Relaxed crystal structures

NaPtIn (P-62m), relaxed in PBE:
{"group": "P-62m", "cell": {"a": 7.245, "c": 4.315}, "sites": [["Na", "3f", 0.4154, 0, 0], ["Pt", "1a", 0, 0, 0], ["Pt", "2d", "1/3", "2/3", 0.5], ["In", "3g", 0.7413, 0, 0.5]]}

Na3PtAu2In3 (P-62m), relaxed in PBE:
{"group": "P-62m", "cell": {"a": 7.589, "c": 4.127}, "sites": [["Na", "3f", 0.4058, 0, 0], ["Pt", "1a", 0, 0, 0], ["Au", "2d", "1/3", "2/3", 0.5], ["In", "3g", 0.7469, 0, 0.5]]}

Mg3Pd2AgIn3 (P-62m), relaxed in PBE:
{"group": "P-62m", "cell": {"a": 7.927, "c": 3.261}, "sites": [["Mg", "3f", 0.382, 0, 0], ["Ag", "1a", 0, 0, 0], ["Pd", "2d", "1/3", "2/3", 0.5], ["In", "3g", 0.7011, 0, 0.5]]}

Mg3PtAu2In3 (P-62m), relaxed in PBE:
{"group": "P-62m", "cell": {"a": 7.697, "c": 3.587}, "sites": [["Mg", "3f", 0.3839, 0, 0], ["Pt", "1a", 0, 0, 0], ["Au", "2d", "1/3", "2/3", 0.5], ["In", "3g", 0.7265, 0, 0.5]]}
